Relaxed point defects in VNa3O4 (I-42m)

Each is one defect in a periodic cell, named by the atoms that it adds and removes. Nearby atoms may have rearranged, and its site needn't be the most stable one. Unless it was free, the lattice is the bulk crystal's, which may come from another functional.

One O vacancy (Na24O31V8), relaxed in r2SCAN+U:
63
Lattice="-9.9758 0 0 0 -9.9758 0 14.9636 14.9636 9.4712" pbc="T T T"
Na -2.509 -7.467 0.019
V 0.004 -4.975 0.004
Na -7.467 -2.509 0.019
Na -2.49 -2.49 0.011
V -4.975 0.004 0.004
O -5.978 -5.978 0.988
O -0.993 -5.972 0.988
O -3.988 -3.988 0.981
O 0.995 -3.989 0.998
O -5.972 -0.993 0.988
O -3.989 0.995 0.998
O -1.031 -1.031 1.089
Na 2.441 -0.068 2.315
Na -0.068 2.441 2.315
Na -2.491 -4.975 2.37
Na 2.485 -5.004 2.375
Na -4.975 -2.491 2.37
Na -0.004 -2.519 2.407
Na -2.519 -0.004 2.407
Na -5.004 2.485 2.375
O 3.493 -3.488 3.735
O 3.434 1.452 3.696
O 1.452 3.434 3.696
O -3.488 3.493 3.735
O -1.509 -3.502 3.787
O -3.502 -1.509 3.787
O 1.493 -1.508 3.772
O -1.508 1.493 3.772
Na -0.018 -0.018 4.747
Na 4.954 -0.006 4.732
V 2.464 2.464 4.694
V 7.465 2.498 4.739
Na -0.006 4.954 4.732
Na 4.992 4.992 4.722
V 2.498 7.465 4.739
V 7.471 7.471 4.769
O 3.474 3.474 5.65
O 1.488 1.488 5.714
O 6.446 1.51 5.708
O 8.458 3.483 5.735
O 1.51 6.446 5.708
O 6.474 6.474 5.749
O 3.483 8.458 5.735
O 8.465 8.465 5.761
Na 4.977 2.527 7.107
Na 9.978 2.498 7.106
Na 2.527 4.977 7.107
Na 7.488 4.987 7.127
Na 4.987 7.488 7.127
Na 10.012 7.467 7.085
Na 2.498 9.978 7.106
Na 7.467 10.012 7.085
O 6.054 3.98 8.529
O 10.979 3.999 8.485
O 8.998 5.996 8.49
O 3.98 6.054 8.529
O 5.996 8.998 8.49
O 10.969 8.982 8.481
O 3.999 10.979 8.485
O 8.982 10.969 8.481
Na 7.569 7.569 9.33
V 14.809 14.809 9.38
V 9.98 9.98 9.469
